Relaxed structures from a DFT study of interstitial H at the coherent twin boundary on (111) in ZnSe (F-43m)

They can include metastable forms and reference structures, such as a clean host or a free molecule. Learned potentials proposed many of the starting structures, and made any amorphous part.

A guest at one site (HSe120Zn120, charge +1), relaxed in r2SCAN:
241
Lattice="12.0207 -6.9402 0 0 13.8803 0 0 0 32.7394" pbc="T T T"
Se 0.002 13.521 2.31
Se 6.018 -3.467 2.438
Se 9.972 -3.429 2.424
Se 4.015 0.007 2.436
Se 7.991 0.009 2.429
Se 10.005 3.423 2.429
Se 2.052 3.512 2.425
Se 6.005 3.473 2.438
Se 0.001 6.936 2.439
Se 4.032 6.95 2.429
Se 8.008 6.948 2.436
Se 2.018 10.362 2.429
H 0.005 1.031 2.794
Zn 6.015 -1.162 3.274
Zn 9.985 -1.096 3.27
Zn 4.033 2.305 3.298
Zn 7.989 2.303 3.273
Zn 9.885 5.684 3.313
Zn 2.037 5.846 3.27
Zn 6.009 5.779 3.274
Zn 0 9.24 3.277
Zn 4.035 9.243 3.274
Zn 7.991 9.245 3.299
Zn 2.139 12.623 3.311
Zn 0.002 3 3.508
Se 8.001 -4.608 5.73
Se 2.005 -1.15 5.729
Se 6.009 -1.146 5.719
Se 10.018 -1.144 5.719
Se 4.022 2.331 5.729
Se 8.015 2.323 5.718
Se 2.005 5.796 5.719
Se 6.014 5.794 5.719
Se 10.018 5.791 5.73
Se 0.001 9.258 5.719
Se 4.007 9.263 5.719
Se 0.001 2.335 5.784
Zn 4.018 -2.31 6.565
Zn 8.011 -2.29 6.562
Zn 2.049 1.163 6.56
Zn 6.023 1.162 6.563
Zn 10.015 1.17 6.558
Zn 4.012 4.649 6.562
Zn 8.005 4.63 6.566
Zn 0.001 4.682 6.609
Zn 2.007 8.11 6.558
Zn 5.999 8.102 6.563
Zn 9.974 8.103 6.561
Zn 0.001 11.561 6.559
Se 10.019 -5.776 9.003
Se 4.009 -2.305 9.009
Se 8.016 -2.303 9.007
Se 2.004 1.164 9.003
Se 6.011 1.164 9.008
Se 10.017 1.168 9.005
Se 0.001 4.646 9.035
Se 4.007 4.637 9.007
Se 8.013 4.635 9.009
Se 2.005 8.108 9.005
Se 6.011 8.105 9.008
Se 0.001 11.575 9.003
Zn 8.013 -4.617 9.834
Zn 2.005 -1.151 9.834
Zn 6.012 -1.148 9.837
Zn 10.008 -1.138 9.845
Zn 0.001 2.321 9.835
Zn 4.009 2.323 9.834
Zn 8.014 2.321 9.836
Zn 2.014 5.802 9.845
Zn 6.01 5.792 9.837
Zn 10.018 5.789 9.834
Zn 0.001 9.261 9.834
Zn 4.009 9.262 9.836
Se 8.015 -4.62 12.275
Se 6.011 -1.15 12.278
Se 2.004 -1.15 12.275
Se 10.016 -1.148 12.284
Se 0.001 2.319 12.276
Se 4.007 2.32 12.276
Se 8.014 2.32 12.278
Se 2.006 5.792 12.284
Se 6.011 5.79 12.278
Se 10.018 5.79 12.275
Se 0.001 9.261 12.276
Se 4.008 9.26 12.278
Zn 6.012 -3.464 13.099
Zn 10.018 -3.464 13.099
Zn 0.001 0.005 13.099
Zn 4.007 0.006 13.098
Zn 8.012 0.008 13.103
Zn 2.005 3.476 13.099
Zn 6.01 3.476 13.099
Zn 10.018 3.477 13.098
Zn 0.001 6.949 13.101
Zn 4.01 6.948 13.103
Zn 8.015 6.946 13.098
Zn 2.004 10.417 13.098
Se 6.012 -3.466 15.545
Se 10.018 -3.466 15.545
Se 0.001 0.004 15.545
Se 4.007 0.004 15.545
Se 8.014 0.005 15.548
Se 2.004 3.474 15.545
Se 6.011 3.474 15.545
Se 10.018 3.475 15.545
Se 0.001 6.945 15.547
Se 4.008 6.945 15.548
Se 8.015 6.944 15.545
Se 2.004 10.415 15.545
Zn 10.018 -5.78 16.363
Zn 4.008 -2.31 16.362
Zn 8.015 -2.31 16.363
Zn 2.004 1.16 16.363
Zn 6.01 1.161 16.364
Zn 10.018 1.161 16.364
Zn 0.001 4.631 16.363
Zn 4.007 4.63 16.363
Zn 8.014 4.631 16.362
Zn 2.004 8.102 16.364
Zn 6.012 8.101 16.364
Zn 0.001 11.571 16.363
Se 10.018 -5.782 18.813
Se 4.008 -2.312 18.813
Se 8.014 -2.312 18.813
Se 2.004 1.158 18.813
Se 6.011 1.158 18.814
Se 10.018 1.159 18.814
Se 0.001 4.628 18.813
Se 4.008 4.628 18.813
Se 8.015 4.628 18.813
Se 2.004 8.099 18.814
Se 6.012 8.098 18.814
Se 0.001 11.569 18.813
Zn 8.015 -4.625 19.627
Zn 2.004 -1.155 19.626
Zn 6.011 -1.156 19.626
Zn 10.018 -1.155 19.625
Zn 0.001 2.315 19.626
Zn 4.007 2.315 19.627
Zn 8.014 2.315 19.626
Zn 2.004 5.785 19.626
Zn 6.011 5.785 19.626
Zn 10.018 5.785 19.626
Zn 0.001 9.255 19.627
Zn 4.008 9.255 19.626
Se 8.014 -4.628 22.081
Se 2.004 -1.157 22.08
Se 6.011 -1.158 22.08
Se 10.017 -1.158 22.079
Se 0.001 2.312 22.08
Se 4.008 2.312 22.081
Se 8.014 2.313 22.08
Se 2.005 5.782 22.079
Se 6.011 5.782 22.08
Se 10.018 5.783 22.08
Se 0.001 9.253 22.081
Se 4.008 9.253 22.08
Zn 6.011 -3.471 22.895
Zn 10.018 -3.472 22.895
Zn 0.001 -0.001 22.895
Zn 4.008 -0.001 22.895
Zn 8.014 -0.001 22.895
Zn 2.004 3.469 22.895
Zn 6.011 3.469 22.895
Zn 10.017 3.469 22.895
Zn 0.001 6.937 22.891
Zn 4.008 6.939 22.895
Zn 8.014 6.939 22.895
Zn 2.005 10.409 22.895
Se 10.018 -3.474 25.359
Se 4.009 -0.003 25.36
Se 8.014 -0.003 25.359
Se 2.005 3.466 25.359
Se 6.012 3.468 25.36
Se 10.018 3.467 25.359
Se 0.001 6.932 25.355
Se 4.008 6.938 25.359
Se 8.014 6.937 25.36
Se 2.005 10.407 25.359
Se 6.011 10.408 25.36
Se 0.001 13.876 25.36
Zn 6.012 -1.16 26.169
Zn 10.017 -1.161 26.164
Zn 0.001 2.309 26.165
Zn 4.009 2.31 26.165
Zn 8.015 2.31 26.168
Zn 2.006 5.78 26.164
Zn 6.011 5.78 26.169
Zn 10.017 5.78 26.166
Zn 0.001 9.245 26.157
Zn 4.008 9.25 26.168
Zn 8.014 9.25 26.165
Zn 2.006 12.72 26.166
Se 6.012 -1.161 28.631
Se 10.015 -1.163 28.626
Se 0.001 2.308 28.63
Se 4.012 2.31 28.627
Se 8.015 2.309 28.63
Se 2.008 5.777 28.626
Se 6.011 5.779 28.631
Se 10.017 5.778 28.629
Se 0.001 9.235 28.616
Se 4.008 9.249 28.63
Se 8.011 9.25 28.627
Se 2.006 12.718 28.629
Zn 8.014 -2.319 29.434
Zn 10.017 1.149 29.431
Zn 2.01 1.155 29.422
Zn 6.012 1.151 29.435
Zn 0.001 4.626 29.419
Zn 4.009 4.622 29.435
Zn 8.013 4.621 29.434
Zn 2.006 8.089 29.431
Zn 6.011 8.092 29.435
Zn 10.013 8.095 29.422
Zn 0.001 11.545 29.402
Zn 4.01 11.561 29.434
Se 8.015 -2.321 31.901
Se 10.015 1.145 31.896
Se 2.016 1.158 31.897
Se 6.01 1.152 31.9
Se 0.002 4.639 31.889
Se 4.009 4.62 31.902
Se 8.009 4.621 31.901
Se 2.008 8.085 31.896
Se 6.014 8.092 31.9
Se 10.008 8.098 31.897
Se 0.001 11.517 31.869
Se 4.014 11.56 31.901
Zn 0.002 13.85 32.538
Zn 10.034 -3.458 32.679
Zn 4.018 -0.013 32.71
Zn 8.012 -0.006 32.707
Zn 1.99 3.481 32.679
Zn 6.009 3.461 32.717
Zn 10.001 3.453 32.703
Zn 4.011 6.935 32.707
Zn 8.006 6.927 32.711
Zn 0.001 6.951 32.717
Zn 2.022 10.393 32.702
Zn 6.015 10.401 32.717

A guest at one site (HSe120Zn120, charge +1), relaxed in r2SCAN:
241
Lattice="12.0207 -6.9402 0 0 13.8803 0 0 0 32.7394" pbc="T T T"
Se 6.013 -3.465 2.436
Se 10.021 -3.47 2.436
Se 4.008 -0.055 2.4
Se 8.032 -0.008 2.425
Se 1.955 3.501 2.4
Se 6.062 3.501 2.4
Se 10.017 3.47 2.436
Se 0.004 6.942 2.436
Se 8.012 6.942 2.436
Se 12.005 6.933 2.425
Se 4.008 6.962 2.425
Se 2.004 10.415 2.436
Zn 4.008 2.316 2.524
Zn 11.994 -4.66 3.257
Zn 8.015 -4.624 3.256
Zn 6.056 -1.161 3.257
Zn 10.034 -1.163 3.265
Zn 8.043 2.281 3.257
Zn 2.021 5.827 3.257
Zn 5.995 5.828 3.257
Zn 10.004 5.777 3.265
Zn 0.002 9.256 3.256
Zn 4.008 9.273 3.265
Zn 1.961 12.719 3.257
H 4.005 2.313 4.616
Se 8.015 -4.624 5.709
Se 12.012 -4.618 5.71
Se 6.012 -1.166 5.71
Se 10.019 -1.155 5.716
Se 8.025 2.322 5.71
Se 1.994 5.792 5.71
Se 6.022 5.791 5.71
Se 10.018 5.785 5.716
Se 0.001 9.256 5.709
Se 4.008 9.256 5.716
Se 2.005 12.714 5.71
Se 4.008 2.316 6.089
Zn 8.024 -2.321 6.551
Zn 12.014 -2.306 6.564
Zn 1.868 1.08 6.628
Zn 6.149 1.08 6.627
Zn 10.032 1.157 6.551
Zn 8.024 4.634 6.564
Zn 12.013 4.619 6.551
Zn 4.008 4.788 6.627
Zn 2.001 8.112 6.551
Zn 6.016 8.112 6.551
Zn 10.006 8.097 6.551
Zn 4.008 11.56 6.564
Se 10.017 -5.781 9.001
Se 4.008 -2.311 9.009
Se 8.016 -2.313 9.001
Se 10.021 1.159 9.001
Se 0.002 4.629 9.009
Se 8.015 4.629 9.01
Se 2.004 8.101 9.001
Se 6.012 8.101 9.001
Se 0 11.568 9.001
Se 1.991 1.151 9.053
Se 6.026 1.151 9.052
Se 4.008 4.645 9.052
Zn 8.015 -4.624 9.834
Zn 10.016 -1.153 9.835
Zn 10.021 5.787 9.835
Zn 0.001 9.256 9.834
Zn 4.008 9.253 9.835
Zn 12.001 -4.617 9.855
Zn 6.016 -1.176 9.855
Zn 4.008 2.316 9.861
Zn 8.036 2.323 9.855
Zn 1.988 5.8 9.855
Zn 6.028 5.8 9.855
Zn 2.001 12.704 9.855
Se 8.015 -4.624 12.277
Se 12.017 -4.623 12.291
Se 6.013 -1.16 12.291
Se 10.017 -1.154 12.277
Se 4.008 2.316 12.293
Se 8.02 2.318 12.291
Se 2.001 5.789 12.291
Se 6.016 5.789 12.291
Se 10.02 5.787 12.277
Se 0.001 9.256 12.277
Se 4.008 9.254 12.277
Se 2.004 12.721 12.291
Zn 10.012 -3.464 13.108
Zn -0.001 0.001 13.107
Zn 4.008 -0.003 13.109
Zn 8.017 0.001 13.107
Zn 12.016 0.006 13.108
Zn 2 3.475 13.109
Zn 6.017 3.475 13.109
Zn 10.025 3.476 13.108
Zn 4.008 6.945 13.107
Zn 8.021 6.946 13.108
Zn 2.005 10.405 13.108
Zn 6.012 10.405 13.108
Se 6.012 -3.47 15.551
Se 10.017 -3.467 15.551
Se 0.001 0.002 15.551
Se 4.008 0.002 15.553
Se 8.015 0.002 15.551
Se 2.004 3.473 15.553
Se 6.012 3.473 15.553
Se 10.021 3.474 15.551
Se -0.001 6.944 15.551
Se 4.008 6.943 15.551
Se 8.017 6.944 15.551
Se 2.005 10.41 15.551
Zn 10.019 -5.78 16.371
Zn 4.008 -2.313 16.369
Zn 8.014 -2.311 16.371
Zn 2.004 1.159 16.37
Zn 6.012 1.159 16.37
Zn 10.018 1.16 16.371
Zn 0 4.63 16.369
Zn 4.008 4.63 16.37
Zn 8.017 4.63 16.369
Zn 2.004 8.098 16.371
Zn 6.012 8.098 16.371
Zn 0.003 11.569 16.371
Se 10.019 -5.781 18.818
Se 4.008 -2.312 18.817
Se 8.015 -2.311 18.818
Se 2.005 1.159 18.818
Se 6.012 1.159 18.818
Se 10.018 1.159 18.818
Se 0.001 4.629 18.817
Se 4.008 4.629 18.818
Se 8.016 4.629 18.817
Se 2.005 8.099 18.818
Se 6.012 8.099 18.818
Se 0.002 11.569 18.818
Zn 8.015 -4.625 19.632
Zn 2.005 -1.155 19.632
Zn 6.011 -1.155 19.632
Zn 10.018 -1.154 19.632
Zn 0.001 2.316 19.632
Zn 4.008 2.316 19.632
Zn 8.015 2.316 19.632
Zn 2.004 5.785 19.632
Zn 6.012 5.785 19.632
Zn 10.019 5.786 19.632
Zn 0.001 9.256 19.632
Zn 4.008 9.255 19.632
Se 8.015 -4.625 22.084
Se 2.005 -1.155 22.083
Se 6.011 -1.155 22.083
Se 10.018 -1.154 22.083
Se 0.001 2.316 22.083
Se 4.008 2.316 22.084
Se 8.015 2.316 22.083
Se 2.004 5.785 22.083
Se 6.012 5.785 22.083
Se 10.019 5.786 22.083
Se 0.001 9.256 22.084
Se 4.008 9.256 22.083
Zn 6.012 -3.468 22.899
Zn 10.018 -3.468 22.899
Zn 0.002 0.003 22.897
Zn 4.008 0.002 22.9
Zn 8.014 0.003 22.897
Zn 2.005 3.472 22.9
Zn 6.011 3.472 22.9
Zn 10.019 3.472 22.899
Zn 0.001 6.942 22.899
Zn 4.008 6.942 22.897
Zn 8.015 6.942 22.899
Zn 2.005 10.412 22.899
Se 6.012 -3.468 25.361
Se 10.018 -3.468 25.361
Se 0.003 0.003 25.359
Se 4.008 0.002 25.362
Se 8.014 0.003 25.359
Se 2.005 3.472 25.362
Se 6.012 3.472 25.362
Se 10.019 3.473 25.361
Se 0.001 6.943 25.361
Se 4.008 6.941 25.359
Se 8.015 6.943 25.361
Se 2.005 10.412 25.361
Zn 8.015 -4.625 26.17
Zn 2.004 -1.155 26.168
Zn 6.012 -1.155 26.168
Zn 10.016 -1.153 26.166
Zn 0.001 2.315 26.168
Zn 4.008 2.316 26.168
Zn 8.016 2.315 26.168
Zn 2.005 5.786 26.168
Zn 6.012 5.786 26.168
Zn 10.021 5.787 26.166
Zn 0.001 9.256 26.17
Zn 4.008 9.253 26.166
Se 8.015 -4.625 28.63
Se 2.004 -1.156 28.628
Se 6.012 -1.156 28.628
Se 10.012 -1.151 28.625
Se 0 2.316 28.628
Se 4.008 2.316 28.629
Se 8.016 2.316 28.628
Se 2.004 5.787 28.628
Se 6.012 5.787 28.628
Se 10.025 5.789 28.625
Se 4.008 9.248 28.625
Se 0.001 9.256 28.63
Zn 10.018 -5.78 29.435
Zn 8.014 -2.313 29.435
Zn 12.015 -2.307 29.417
Zn 2.004 1.158 29.427
Zn 6.013 1.158 29.427
Zn 10.02 1.16 29.435
Zn 4.008 4.63 29.427
Zn 8.022 4.633 29.417
Zn 2.003 8.099 29.435
Zn 6.014 8.099 29.435
Zn 0.002 11.568 29.435
Zn 4.008 11.561 29.417
Se 10.018 -5.779 31.899
Se 8.013 -2.313 31.899
Se 11.998 -2.297 31.881
Se 2.004 1.159 31.896
Se 6.012 1.159 31.896
Se 10.019 1.161 31.899
Se 4.008 4.63 31.896
Se 8.039 4.643 31.881
Se 2.002 8.098 31.899
Se 6.014 8.098 31.899
Se 4.008 11.542 31.881
Se 0.003 11.568 31.899
Zn 4.008 -0.037 32.648
Zn 1.971 3.492 32.648
Zn 6.046 3.492 32.649
Zn 6.017 -3.472 32.712
Zn 10.013 -3.47 32.713
Zn 8.02 -0.001 32.698
Zn 10.024 3.47 32.713
Zn 0.001 6.949 32.712
Zn 4.008 6.948 32.698
Zn 8.016 6.949 32.712
Zn 12.017 6.939 32.698
Zn 2 10.409 32.713

A guest at one site (HSe120Zn120, charge +1), relaxed in r2SCAN:
241
Lattice="12.0207 -6.9402 0 0 13.8803 0 0 0 32.7394" pbc="T T T"
Se 6.01 -3.461 2.436
Se 10.008 -3.453 2.421
Se 0 0.01 2.435
Se 4.009 0.01 2.435
Se 8.01 0.011 2.434
Se 2.004 3.483 2.426
Se 6.022 3.487 2.421
Se 10.02 3.479 2.436
Se 0 6.949 2.433
Se 4.008 6.949 2.433
Se 8.019 6.951 2.434
Se 2.004 10.421 2.439
Zn 8.014 -4.617 3.238
Zn 12.01 -4.607 3.207
Zn 2.004 -1.146 3.232
Zn 6.011 -1.149 3.241
Zn 10.015 -1.144 3.235
Zn 4.019 2.333 3.207
Zn 8.015 2.323 3.238
Zn 2.004 5.795 3.238
Zn 6.015 5.796 3.235
Zn 10.018 5.791 3.241
Zn 0.001 9.26 3.237
Zn 4.008 9.26 3.237
Se 8.016 -4.615 5.702
Se 11.994 -4.595 5.673
Se 6.009 -1.151 5.711
Se 2.005 -1.14 5.716
Se 10.009 -1.143 5.699
Se 4.036 2.346 5.673
Se 8.014 2.325 5.702
Se 2.005 5.793 5.704
Se 6.021 5.797 5.699
Se 10.021 5.789 5.711
Se 0.003 9.255 5.704
Se 4.006 9.255 5.704
Zn 2.005 1.204 6.347
Zn 10.013 -5.777 6.514
Zn 8.016 -2.307 6.525
Zn 12.012 -2.285 6.511
Zn 6.017 1.163 6.513
Zn 10.013 1.166 6.516
Zn 8.014 4.634 6.525
Zn 4.018 4.655 6.511
Zn 2.005 8.101 6.526
Zn 6.017 8.107 6.516
Zn 0.002 11.564 6.494
Zn 4.007 11.564 6.494
Se 2.005 1.52 8.87
Se 8.009 -2.313 8.991
Se 12.009 -2.265 8.983
Se 6.018 1.153 8.986
Se 9.995 1.15 8.983
Se 8.021 4.627 8.991
Se 11.973 4.59 8.984
Se 4.021 4.675 8.983
Se 2.005 8.106 8.994
Se 6.035 8.091 8.983
Se 10.012 8.094 8.986
Se 4.056 11.531 8.983
H 2.004 0.118 9.317
Zn 8.012 -4.619 9.828
Zn 9.993 -1.144 9.829
Zn 8.017 2.322 9.828
Zn 11.988 2.255 9.828
Zn 2.005 5.8 9.832
Zn 6.036 5.796 9.829
Zn 4.041 9.195 9.828
Zn 11.886 -4.526 9.87
Zn 6.038 -1.143 9.854
Zn 4.143 2.414 9.87
Zn 9.991 5.798 9.854
Zn 2.004 12.036 10.067
Se 6.027 -1.171 12.285
Se 10.02 -1.163 12.274
Se 0 2.309 12.287
Se 4.009 2.309 12.287
Se 8.012 2.306 12.273
Se 2.004 5.782 12.274
Se 6.01 5.777 12.274
Se 10.003 5.77 12.285
Se 0 9.244 12.276
Se 4.009 9.244 12.276
Se 8.018 9.246 12.273
Se 2.004 12.704 12.342
Zn 10.008 -3.47 13.116
Zn 4.053 -0.004 13.111
Zn 8.028 -0.001 13.113
Zn 2.004 3.479 13.109
Zn 6.022 3.47 13.116
Zn 10.014 3.452 13.111
Zn -0.001 6.929 13.109
Zn 4.01 6.929 13.109
Zn 8.002 6.939 13.113
Zn 11.976 6.936 13.111
Zn 6.016 10.392 13.111
Zn 2.004 10.358 13.161
Se 4.007 -0.006 15.548
Se 2.004 3.466 15.548
Se 0.001 13.875 15.548
Se 10.018 -3.475 15.554
Se 8.016 -0.005 15.553
Se 6.012 3.465 15.554
Se 10.017 3.463 15.551
Se 0 6.934 15.55
Se 4.009 6.934 15.55
Se 8.014 6.935 15.553
Se 2.004 10.395 15.582
Se 6.013 10.403 15.551
Zn 4.015 -2.319 16.381
Zn 8.015 -2.318 16.378
Zn 2.004 1.155 16.375
Zn 6.014 1.152 16.378
Zn 10.019 1.151 16.38
Zn 0 4.622 16.378
Zn 4.008 4.622 16.378
Zn 8.015 4.622 16.378
Zn 12.014 4.621 16.381
Zn 2.004 8.075 16.39
Zn 6.01 8.091 16.38
Zn 10.016 8.092 16.378
Se 4.009 -2.316 18.822
Se 8.015 -2.317 18.821
Se 2.004 1.153 18.817
Se 6.011 1.153 18.82
Se 10.018 1.153 18.822
Se 0.001 4.623 18.82
Se 4.007 4.623 18.82
Se 8.014 4.623 18.821
Se 2.004 8.09 18.829
Se 6.011 8.093 18.822
Se 10.018 8.093 18.82
Se 0 11.564 18.822
Zn 6.013 -1.16 19.644
Zn 10.019 -1.16 19.643
Zn 0.001 2.31 19.642
Zn 4.008 2.31 19.641
Zn 8.014 2.31 19.642
Zn 2.004 5.777 19.647
Zn 6.011 5.78 19.643
Zn 10.017 5.78 19.644
Zn 0 9.25 19.644
Zn 4.008 9.25 19.644
Zn 8.015 9.25 19.642
Zn 2.004 12.721 19.642
Se 8.015 -4.628 22.088
Se 2.004 -1.157 22.087
Se 6.011 -1.157 22.089
Se 10.018 -1.158 22.088
Se 0.001 2.312 22.087
Se 4.007 2.312 22.087
Se 8.014 2.313 22.088
Se 2.004 5.782 22.091
Se 6.011 5.782 22.088
Se 10.018 5.783 22.089
Se 0.001 9.253 22.09
Se 4.008 9.253 22.09
Zn 6.012 -3.471 22.912
Zn 10.018 -3.471 22.911
Zn 0.001 -0.001 22.911
Zn 4.007 -0.001 22.911
Zn 8.015 0 22.912
Zn 2.004 3.468 22.913
Zn 6.011 3.469 22.911
Zn 10.017 3.469 22.912
Zn 0 6.94 22.912
Zn 4.008 6.94 22.912
Zn 8.014 6.94 22.912
Zn 2.004 10.41 22.912
Se 6.011 -3.468 25.368
Se 10.018 -3.468 25.367
Se 0.001 0.002 25.367
Se 4.007 0.002 25.367
Se 8.014 0.002 25.367
Se 2.004 3.472 25.368
Se 6.011 3.472 25.367
Se 10.018 3.472 25.368
Se 0.001 6.943 25.368
Se 4.008 6.943 25.368
Se 8.015 6.942 25.367
Se 2.004 10.412 25.368
Zn 8.015 -4.625 26.183
Zn 2.004 -1.154 26.183
Zn 6.011 -1.154 26.182
Zn 10.018 -1.154 26.182
Zn 0.001 2.316 26.183
Zn 4.008 2.316 26.183
Zn 8.014 2.316 26.183
Zn 2.004 5.786 26.182
Zn 6.012 5.786 26.182
Zn 10.019 5.786 26.182
Zn 0.001 9.256 26.184
Zn 4.008 9.256 26.184
Se 8.015 -4.622 28.636
Se 2.004 -1.152 28.637
Se 6.01 -1.152 28.635
Se 10.017 -1.151 28.636
Se 0.001 2.318 28.636
Se 4.007 2.318 28.636
Se 8.014 2.318 28.636
Se 2.004 5.79 28.636
Se 6.012 5.789 28.636
Se 10.02 5.789 28.635
Se 0.001 9.258 28.638
Se 4.008 9.258 28.638
Zn 10.019 -5.779 29.445
Zn 4.007 -2.309 29.446
Zn 8.013 -2.308 29.443
Zn 2.004 1.162 29.446
Zn 6.011 1.162 29.445
Zn 10.017 1.162 29.447
Zn 0.001 4.633 29.443
Zn 4.008 4.633 29.443
Zn 8.016 4.633 29.443
Zn 2.004 8.103 29.447
Zn 6.012 8.102 29.447
Zn 0.001 11.572 29.446
Se 10.02 -5.776 31.903
Se 4.007 -2.307 31.906
Se 8.011 -2.304 31.901
Se 2.004 1.164 31.905
Se 6.01 1.164 31.903
Se 10.017 1.164 31.906
Se 0 4.636 31.901
Se 4.009 4.636 31.901
Se 8.019 4.636 31.901
Se 2.004 8.105 31.907
Se 6.012 8.104 31.906
Se 0.001 11.574 31.906
Zn 6.011 -3.463 32.712
Zn 10.015 -3.46 32.7
Zn 0.001 0.007 32.709
Zn 4.008 0.007 32.71
Zn 8.013 0.008 32.711
Zn 2.004 3.48 32.703
Zn 6.015 3.48 32.7
Zn 10.019 3.477 32.712
Zn 0.001 6.948 32.71
Zn 4.008 6.948 32.71
Zn 8.017 6.948 32.711
Zn 2.004 10.419 32.713
